Relaxed structures: Pnma NiGe(001) on Fm-3m HoS(100)

5 cells of NiGe(001) on 6 of HoS(100), with [120] along [01-3]; the film is strained by +0.8% and −2.6% in the plane and +1.4% along its normal. The learned potential PET-MAD placed the film on the substrate, for up to three pairs of terminations. DFT then relaxed up to 6 Å on each side of the interface, with the rest of the substrate held and the rest of the film rigid, and the same atoms of each slab alone.

The interface (40 Ge, 30 Ho, 40 Ni and 30 S atoms), relaxed in r2SCAN+rVV10:
140
Lattice="3.8588 7.7177 0 -7.7177 7.7177 0 0 0 38.4" pbc="T T F"
S -1.93 1.932 6.994
S -5.789 5.791 6.994
S -1.93 5.791 6.994
S 1.929 5.791 6.994
S -5.789 9.649 6.994
S -1.93 9.649 6.994
Ho 0 0.002 7.309
Ho -3.859 3.86 7.309
Ho 0 3.86 7.309
Ho -3.859 7.719 7.309
Ho 0 7.719 7.309
Ho -3.859 11.578 7.309
S -0.001 0.001 9.943
Ho -1.929 1.929 9.871
S -3.86 3.86 9.943
S -0.001 3.86 9.943
Ho -5.788 5.788 9.871
Ho -1.929 5.788 9.871
Ho 1.929 5.788 9.871
S -3.86 7.719 9.943
S -0.001 7.719 9.943
Ho -5.788 9.647 9.871
Ho -1.929 9.647 9.871
S -3.86 11.577 9.943
Ho 0 0 12.66
S -1.929 1.929 12.66
Ho -3.859 3.859 12.66
Ho 0 3.859 12.66
S -5.788 5.788 12.66
S -1.929 5.788 12.66
S 1.929 5.788 12.66
Ho -3.859 7.718 12.66
Ho 0 7.718 12.66
S -5.788 9.647 12.66
S -1.929 9.647 12.66
Ho -3.859 11.576 12.66
Ho -1.929 1.932 15.431
S -3.844 3.854 15.416
Ho -5.765 5.769 15.44
Ho -1.935 5.775 15.417
Ho 1.935 5.79 15.434
S 0 7.716 15.405
Ho -5.78 9.669 15.423
Ho -1.914 9.663 15.418
S -3.849 11.585 15.41
S 0 3.862 15.454
S -7.694 7.718 15.482
S -3.859 7.725 15.479
S 1.932 5.783 18.066
S -1.92 5.898 18.091
S 1.939 9.516 18.116
S -1.889 9.7 18.069
S -5.749 9.761 18.097
Ho -3.832 3.855 18.179
S -1.91 13.429 18.154
Ho -0.03 3.894 18.291
Ho -7.634 7.661 18.577
Ho -3.831 7.8 18.672
Ho 0.021 7.705 19.256
Ho -3.813 11.516 19.308
Ge 0.045 5.151 20.821
Ge -5.6 7.898 20.856
Ge -2.278 8.755 20.884
Ge 0.711 10.842 20.903
Ge -4.508 13.759 20.912
Ni -4.245 9.78 21.495
Ni -1.658 11.038 21.548
Ni -0.055 0.464 21.566
Ni -2.204 5.113 21.619
Ni -0.691 3.109 21.737
Ni 1.221 6.966 21.689
Ni 1.896 4.369 22.034
Ni -0.269 8.993 22.028
Ni -3.658 7.247 22.082
Ni -2.454 13.751 22.187
Ge -1.113 6.884 22.632
Ge 1.964 8.964 22.591
Ge -6.425 9.897 22.584
Ge -3.545 11.656 22.641
Ge -4.275 5.07 22.667
Ge -1.71 4.109 23.695
Ge -4.102 8.825 23.728
Ge 1.305 5.826 23.795
Ge -7.23 7.393 23.788
Ge -1.019 10.364 23.781
Ni 0.525 3.646 24.4
Ni -4.962 6.662 24.422
Ni -1.877 8.213 24.442
Ni -4.169 12.907 24.464
Ni 1.185 9.789 24.563
Ni -3.744 4.381 24.991
Ni -0.751 5.899 25.003
Ni -6.073 9.053 25.022
Ni -3.04 10.535 25.021
Ni 2.379 7.5 25.087
Ge -0.596 1.941 25.683
Ge -2.97 6.542 25.695
Ge 0.115 8.056 25.71
Ge -5.241 11.207 25.716
Ge -2.157 12.701 25.691
Ge 0.018 4.489 26.707
Ge -5.385 7.577 26.707
Ge -2.298 9.12 26.707
Ge 0.789 10.664 26.707
Ge -4.613 13.751 26.707
Ni 0.099 0.474 27.373
Ni -2.216 5.105 27.373
Ni 0.871 6.648 27.373
Ni -4.532 9.735 27.373
Ni -1.445 11.279 27.373
Ni -1.069 2.805 27.983
Ni 2.018 4.349 27.983
Ni -3.384 7.436 27.983
Ni -0.297 8.979 27.983
Ni -2.613 13.61 27.983
Ge -4.236 5.284 28.595
Ge -1.149 6.828 28.595
Ge 1.938 8.371 28.595
Ge -6.551 9.915 28.595
Ge -3.464 11.458 28.595
Ge -1.78 4.234 29.697
Ge 1.307 5.777 29.697
Ge -7.183 7.321 29.697
Ge -4.096 8.864 29.697
Ge -1.009 10.408 29.697
Ni 0.445 3.641 30.262
Ni -4.957 6.728 30.262
Ni -1.87 8.271 30.262
Ni 1.217 9.815 30.262
Ni -4.185 12.902 30.262
Ni -3.824 4.46 30.807
Ni -0.737 6.003 30.807
Ni 2.35 7.547 30.807
Ni -6.139 9.09 30.807
Ni -3.052 10.634 30.807
Ge -0.618 1.909 31.386
Ge -2.933 6.539 31.386
Ge 0.154 8.083 31.386
Ge -5.248 11.17 31.386
Ge -2.161 12.713 31.386

The strained slab of Pnma NiGe(001) alone (40 Ge and 40 Ni atoms), relaxed in r2SCAN+rVV10:
80
Lattice="3.8588 7.7177 0 -7.7177 7.7177 0 0 0 24" pbc="T T F"
Ge 3.005 6.467 6.664
Ge -2.429 9.472 6.666
Ge -5.287 7.424 6.813
Ge 0.841 10.435 6.838
Ge 0.04 4.515 6.92
Ni -2.336 4.919 7.514
Ni 0.833 6.631 7.467
Ni -7.353 8.32 7.511
Ni -4.639 9.606 7.466
Ni -1.227 11.323 7.485
Ni 2.282 4.57 7.908
Ni -3.173 7.59 7.91
Ni -0.545 8.851 7.936
Ni -2.834 13.569 7.941
Ni -1.062 2.824 8.097
Ge 1.195 2.483 8.534
Ge -4.323 5.52 8.48
Ge 1.953 8.405 8.459
Ge -3.385 11.367 8.543
Ge -1.176 6.673 8.609
Ge 1.323 5.801 9.635
Ge -7.205 7.344 9.647
Ge -4.077 8.854 9.643
Ge -1.011 10.386 9.637
Ge -1.826 4.245 9.724
Ni 0.443 3.661 10.346
Ni -4.985 6.729 10.331
Ni -1.851 8.239 10.297
Ni 1.211 9.772 10.274
Ni -4.166 12.891 10.281
Ni -3.85 4.396 10.921
Ni -0.698 5.961 10.917
Ni 2.37 7.501 10.911
Ni -6.102 9.055 10.885
Ni -3.02 10.585 10.894
Ge -0.644 1.938 11.561
Ge -2.96 6.561 11.564
Ge 0.139 8.124 11.578
Ge -5.253 11.214 11.571
Ge -2.205 12.753 11.583
Ge 0.012 4.515 12.574
Ge -5.391 7.602 12.574
Ge -2.304 9.145 12.574
Ge 0.783 10.689 12.574
Ge -4.619 13.776 12.574
Ni 0.093 0.499 13.24
Ni -2.222 5.13 13.24
Ni 0.865 6.673 13.24
Ni -4.538 9.761 13.24
Ni -1.451 11.304 13.24
Ni -1.075 2.83 13.849
Ni 2.012 4.374 13.849
Ni -3.39 7.461 13.849
Ni -0.303 9.004 13.849
Ni -2.618 13.635 13.849
Ge -4.242 5.309 14.461
Ge -1.155 6.853 14.461
Ge 1.932 8.397 14.461
Ge -6.557 9.94 14.461
Ge -3.47 11.484 14.461
Ge -1.786 4.259 15.564
Ge 1.301 5.802 15.564
Ge -7.189 7.346 15.564
Ge -4.102 8.889 15.564
Ge -1.014 10.433 15.564
Ni 0.44 3.666 16.129
Ni -4.963 6.753 16.129
Ni -1.876 8.297 16.129
Ni 1.212 9.84 16.129
Ni -4.191 12.927 16.129
Ni -3.83 4.485 16.674
Ni -0.743 6.028 16.674
Ni 2.344 7.572 16.674
Ni -6.145 9.116 16.674
Ni -3.058 10.659 16.674
Ge -0.623 1.934 17.253
Ge -2.939 6.564 17.253
Ge 0.148 8.108 17.253
Ge -5.254 11.195 17.253
Ge -2.167 12.738 17.253
